Relaxed surfaces of K7H2O10La5 (R-3m)

Miller indices refer to the conventional cell with roughly a = 3.7 Å, c = 113.9 Å. A slab's termination, or an adsorbate's site, needn't be the most stable one. Unless it was free, the lattice is the bulk crystal's, which may come from another functional.

A (0 1 -1 26) slab (8 H, 28 K, 20 La and 40 O atoms), relaxed in r2SCAN:
96
Lattice="3.7247 0 0 0 47.1318 0 0 0 24.8448" pbc="T T F"
K 1.862 17.442 7.733
H 0 15.518 7.786
La 1.862 21.274 8.115
O 0 22.735 8.097
K 1.862 24.937 8.079
O 0 19.623 8.199
K 1.862 32.456 8.337
K 0 12.907 8.354
La 1.862 28.786 8.377
O 0 30.246 8.352
O 0 27.129 8.472
La 1.862 36.313 8.632
O 0 37.774 8.607
K 1.862 39.988 8.595
O 0 34.655 8.727
K 1.862 0.39 8.873
La 1.862 43.851 8.897
O 0 45.313 8.878
K 1.862 7.906 8.978
H 0 10.147 9.003
O 0 42.192 8.987
O 0 5.714 9.107
La 1.862 4.246 9.164
O 0 2.596 9.263
H 1.862 13.426 10.225
O 1.862 20.883 10.411
K 0 15.538 10.483
La 0 19.233 10.553
O 1.862 17.663 10.75
O 1.862 28.42 10.675
K 0 23.053 10.789
La 0 26.77 10.835
O 1.862 35.949 10.929
K 1.862 10.755 11.018
O 1.862 25.207 11.022
K 0 30.581 11.046
La 0 34.299 11.09
O 1.862 43.482 11.193
O 1.862 32.735 11.279
K 0 38.11 11.3
La 0 41.83 11.348
O 1.862 3.903 11.467
O 1.862 40.266 11.534
La 0 2.244 11.63
K 0 45.65 11.572
O 1.862 0.681 11.812
K 0 6.105 11.797
H 1.862 8.144 11.833
H 0 11.502 13.012
K 1.862 13.541 13.048
O 0 18.965 13.033
La 1.862 17.402 13.215
K 1.862 21.128 13.273
O 0 26.511 13.311
O 0 15.742 13.378
La 1.862 24.947 13.496
K 1.862 28.667 13.545
O 0 34.043 13.566
O 0 23.296 13.652
K 0 8.89 13.827
La 1.862 32.479 13.755
K 1.862 36.196 13.799
O 0 41.571 13.823
O 0 30.829 13.915
La 1.862 40.007 14.01
O 0 1.983 14.095
K 1.862 43.725 14.056
O 0 38.358 14.17
La 1.862 0.412 14.292
K 1.862 4.108 14.362
O 0 45.894 14.434
H 0 6.22 14.619
O 1.862 17.049 15.582
O 1.862 13.931 15.737
La 0 15.4 15.681
H 1.862 9.499 15.842
K 0 11.74 15.867
La 0 22.927 15.948
O 1.862 24.585 15.858
K 0 19.255 15.972
O 1.862 21.464 15.966
O 1.862 32.123 16.118
O 1.862 29.003 16.237
La 0 30.465 16.213
K 0 26.79 16.25
O 1.862 39.649 16.373
K 1.862 6.739 16.491
K 0 34.322 16.507
O 1.862 36.531 16.492
La 0 37.992 16.468
O 1.862 0.022 16.646
O 1.862 44.042 16.748
La 0 45.503 16.73
K 0 41.841 16.766
K 0 2.204 17.112
H 1.862 4.127 17.059

A (0 1 -1 23) slab (8 H, 28 K, 20 La and 40 O atoms), relaxed in r2SCAN with the first 44 atoms held:
96
Lattice="3.7247 0 0 1.8623 45.2931 0 0 0 25.7715" pbc="T T F"
O 3.725 36.695 11.201
K 1.862 38.884 11.343
O 3.725 29.146 11.414
La 1.862 35.104 11.447
H 3.725 40.911 11.381
O 3.725 21.596 11.627
K 1.862 31.329 11.554
La 1.862 27.555 11.66
O 3.725 33.513 11.694
O 3.725 14.046 11.84
K 1.862 23.78 11.767
La 1.862 20.005 11.874
O 3.725 25.963 11.907
K 1.862 16.23 11.98
O 3.725 6.496 12.054
La 1.862 12.455 12.087
O 3.725 18.414 12.12
K 1.862 8.68 12.194
La 1.862 4.905 12.3
O 3.725 10.864 12.333
K 1.862 1.126 12.404
H 1.862 44.392 12.366
O 3.725 3.314 12.547
K 1.862 41.771 13.225
O 1.862 34.934 13.903
K 3.725 37.122 14.046
O 1.862 27.384 14.116
La 3.725 33.343 14.149
H 1.862 39.15 14.083
O 1.862 19.835 14.33
K 3.725 29.568 14.256
La 3.725 25.793 14.363
O 1.862 31.752 14.396
O 1.862 12.285 14.543
K 3.725 22.018 14.469
La 3.725 18.243 14.576
O 1.862 24.202 14.609
K 3.725 14.469 14.683
O 1.862 4.735 14.756
La 3.725 10.694 14.789
O 1.862 16.652 14.823
K 3.725 6.919 14.896
La 3.725 3.144 15.003
O 1.862 9.103 15.036
K 1.862 45.061 7.757
K 3.725 40.442 8.559
H 1.862 42.718 8.558
O 1.862 38.384 8.679
K 3.725 33.032 8.83
H 1.862 1.128 8.862
O 1.862 30.818 8.922
La 3.725 36.882 8.852
K 3.725 25.517 9.037
O 1.862 35.299 9.014
O 1.862 23.26 9.141
La 3.725 29.361 9.062
K 3.725 17.983 9.248
O 1.862 27.733 9.249
La 3.725 21.816 9.274
O 1.862 15.711 9.355
K 3.725 10.478 9.457
La 3.725 14.276 9.488
O 1.862 20.176 9.467
K 3.725 3.13 9.618
O 1.862 8.193 9.567
La 3.725 6.781 9.714
O 1.862 12.626 9.676
O 1.862 5.106 9.866
K 3.725 43.338 10.661
H 3.725 42.802 14.827
K 1.862 44.588 15.125
O 1.862 1.562 15.23
K 3.725 39.678 16.405
O 3.725 33.056 16.541
La 1.862 31.489 16.746
H 3.725 37.033 16.674
O 3.725 25.578 16.761
O 3.725 30 16.863
K 1.862 35.297 16.892
O 3.725 18.048 16.975
La 1.862 23.978 16.964
K 1.862 27.848 17.011
O 3.725 22.505 17.083
O 3.725 10.52 17.182
La 1.862 16.435 17.179
K 1.862 20.307 17.214
O 3.725 14.972 17.296
O 3.725 3.039 17.369
La 1.862 8.891 17.396
K 1.862 12.753 17.426
O 3.725 7.448 17.504
La 1.862 1.364 17.604
K 1.862 5.187 17.64
H 1.862 41.186 17.64
O 1.862 45.275 17.723
K 3.725 42.952 17.869

A (0001) slab (4 H, 14 K, 10 La and 20 O atoms), relaxed in r2SCAN:
48
Lattice="3.7247 0 0 0 6.4513 0 0 0 53.5858" pbc="T T F"
K 0 6.399 8.236
H 0 2.039 9.54
H 1.862 5.476 9.603
K 1.862 3.212 11.063
K 0 0.003 11.426
O 1.862 1.064 13.182
O 0 4.308 13.181
La 0 2.159 14.357
La 1.862 5.366 14.399
O 0 0.002 15.577
O 1.862 3.22 15.576
K 1.862 1.08 17.475
K 0 4.294 17.489
O 0 2.151 19.389
O 1.862 5.373 19.386
La 1.862 3.224 20.588
La 0 6.45 20.583
O 1.862 1.073 21.783
O 0 4.301 21.784
K 0 2.149 23.69
K 1.862 5.376 23.689
O 0 0 25.595
O 1.862 3.226 25.595
La 1.862 1.075 26.793
La 0 4.301 26.793
O 0 2.15 27.991
O 1.862 5.376 27.991
K 0 0.001 29.896
K 1.862 3.225 29.897
O 1.862 1.077 31.803
O 0 4.301 31.801
La 0 2.151 33.003
La 1.862 5.377 32.998
O 0 -0.001 34.197
O 1.862 3.229 34.2
K 1.862 1.071 36.111
K 0 4.308 36.097
O 0 2.149 38.009
O 1.862 5.382 38.01
La 1.862 3.236 39.187
La 0 6.443 39.229
O 1.862 1.087 40.404
O 0 4.294 40.405
K 0 2.147 42.159
K 1.862 5.39 42.523
H 0 0.111 44.046
H 1.862 3.125 43.982
K 0 2.203 45.35

A (0 1 -1 23) slab (16 H, 56 K, 40 La and 80 O atoms), relaxed in r2SCAN with the first 90 atoms held:
192
Lattice="7.4494 0 0 1.8623 45.2931 0 0 0 26.4497" pbc="T T F"
K 1.862 38.884 11.343
K 5.587 38.884 11.343
O 3.725 29.146 11.414
O 7.449 29.146 11.414
La 1.862 35.104 11.447
La 5.587 35.104 11.447
H 3.725 40.911 11.381
H 7.449 40.911 11.381
O 3.725 21.596 11.627
O 7.449 21.596 11.627
K 1.862 31.329 11.554
K 5.587 31.329 11.554
La 1.862 27.555 11.66
La 5.587 27.555 11.66
O 3.725 33.513 11.694
O 7.449 33.513 11.694
O 3.725 14.046 11.84
O 7.449 14.046 11.84
K 1.862 23.78 11.767
K 5.587 23.78 11.767
La 1.862 20.005 11.874
La 5.587 20.005 11.874
O 3.725 25.963 11.907
O 7.449 25.963 11.907
K 1.862 16.23 11.98
K 5.587 16.23 11.98
O 3.725 6.496 12.054
O 7.449 6.496 12.054
La 1.862 12.455 12.087
La 5.587 12.455 12.087
O 3.725 18.414 12.12
O 7.449 18.414 12.12
K 1.862 8.68 12.194
K 5.587 8.68 12.194
La 1.862 4.905 12.3
La 5.587 4.905 12.3
O 3.725 10.864 12.333
O 7.449 10.864 12.333
K 1.862 1.126 12.404
K 5.587 1.126 12.404
H 1.862 44.392 12.366
H 5.587 44.392 12.366
O 3.725 3.314 12.547
O 7.449 3.314 12.547
K 1.862 41.771 13.225
K 5.587 41.771 13.225
O 1.862 34.934 13.903
O 5.587 34.934 13.903
K 3.725 37.122 14.046
K 7.449 37.122 14.046
O 1.862 27.384 14.116
O 5.587 27.384 14.116
La 3.725 33.343 14.149
La 7.449 33.343 14.149
H 1.862 39.15 14.083
H 5.587 39.15 14.083
O 1.862 19.835 14.33
O 5.587 19.835 14.33
K 3.725 29.568 14.256
K 7.449 29.568 14.256
La 3.725 25.793 14.363
La 7.449 25.793 14.363
O 1.862 31.752 14.396
O 5.587 31.752 14.396
O 1.862 12.285 14.543
O 5.587 12.285 14.543
K 3.725 22.018 14.469
K 7.449 22.018 14.469
La 3.725 18.243 14.576
La 7.449 18.243 14.576
O 1.862 24.202 14.609
O 5.587 24.202 14.609
K 3.725 14.469 14.683
K 7.449 14.469 14.683
O 1.862 4.735 14.756
O 5.587 4.735 14.756
La 3.725 10.694 14.789
La 7.449 10.694 14.789
O 1.862 16.652 14.823
O 5.587 16.652 14.823
K 3.725 6.919 14.896
K 7.449 6.919 14.896
La 3.725 3.144 15.003
La 7.449 3.144 15.003
O 1.862 9.103 15.036
O 5.587 9.103 15.036
H 3.725 42.63 15.069
H 7.449 42.63 15.069
K 1.862 44.658 15.106
K 5.587 44.658 15.106
K 1.867 45.1 7.877
K 3.724 40.523 8.528
K 7.449 40.524 8.529
H 5.585 42.453 8.619
H 1.862 42.647 8.576
O 1.863 38.313 8.69
O 5.587 38.307 8.689
K 3.725 33.049 8.82
K 7.45 33.049 8.82
La 3.725 36.875 8.821
La 7.45 36.875 8.821
O 1.862 30.804 8.937
O 5.587 30.804 8.937
K 3.725 25.507 9.032
K 7.45 25.507 9.032
O 1.862 23.266 9.15
O 5.587 23.266 9.15
La 3.725 29.355 9.058
La 7.45 29.356 9.058
O 1.862 35.233 9.054
O 5.587 35.232 9.054
K 3.725 17.962 9.244
K 7.45 17.963 9.244
La 3.725 21.812 9.272
La 7.45 21.812 9.273
O 1.862 27.726 9.259
O 5.587 27.726 9.259
H 1.74 1.06 9.441
H 5.713 1.058 9.439
O 1.863 15.723 9.364
O 5.586 15.723 9.364
K 3.725 10.427 9.455
K 7.45 10.439 9.453
La 3.725 14.268 9.487
La 7.45 14.27 9.487
O 1.862 20.186 9.47
O 5.587 20.186 9.47
K 3.726 2.918 9.61
O 1.862 8.205 9.58
O 5.587 8.205 9.58
K 7.45 3.079 9.688
La 3.725 6.743 9.705
La 7.45 6.767 9.707
O 1.861 12.643 9.682
O 5.588 12.643 9.682
O 1.863 5.132 9.897
O 5.586 5.132 9.897
K 3.814 43.511 10.394
K 7.359 43.512 10.392
O 3.725 36.704 11.16
O 7.45 36.704 11.16
O 1.862 1.544 15.289
O 5.587 1.544 15.289
K 3.635 40.031 16.056
K 7.54 40.029 16.058
O 3.724 33.116 16.553
O 7.45 33.116 16.553
La 1.862 31.505 16.744
La 5.587 31.481 16.743
O 3.726 25.605 16.768
O 7.449 25.605 16.768
K 5.586 35.169 16.762
K 1.861 35.33 16.839
O 3.725 30.044 16.87
O 7.449 30.044 16.869
O 3.725 18.063 16.979
O 7.449 18.063 16.979
La 1.862 23.98 16.963
La 5.587 23.978 16.963
K 1.862 27.821 16.995
K 5.587 27.809 16.997
H 3.847 37.188 17.009
H 7.324 37.19 17.011
O 3.724 22.525 17.086
O 7.45 22.525 17.086
O 3.725 10.522 17.19
O 7.45 10.522 17.19
La 1.862 16.436 17.177
La 5.587 16.436 17.177
K 1.862 20.286 17.205
K 5.587 20.285 17.206
O 3.725 14.982 17.3
O 7.45 14.982 17.3
O 3.725 3.016 17.396
O 7.45 3.016 17.396
La 1.862 8.893 17.392
La 5.587 8.893 17.392
K 1.862 12.741 17.418
K 5.586 12.741 17.418
O 3.725 7.444 17.513
O 7.449 7.444 17.513
La 1.862 1.374 17.629
La 5.587 1.373 17.629
K 1.862 5.199 17.63
K 5.587 5.199 17.63
H 1.864 41.088 17.831
O 1.862 45.234 17.76
O 5.587 45.228 17.76
H 5.587 40.895 17.874
K 3.725 43.018 17.921
K 7.45 43.018 17.921
K 5.583 38.441 18.573
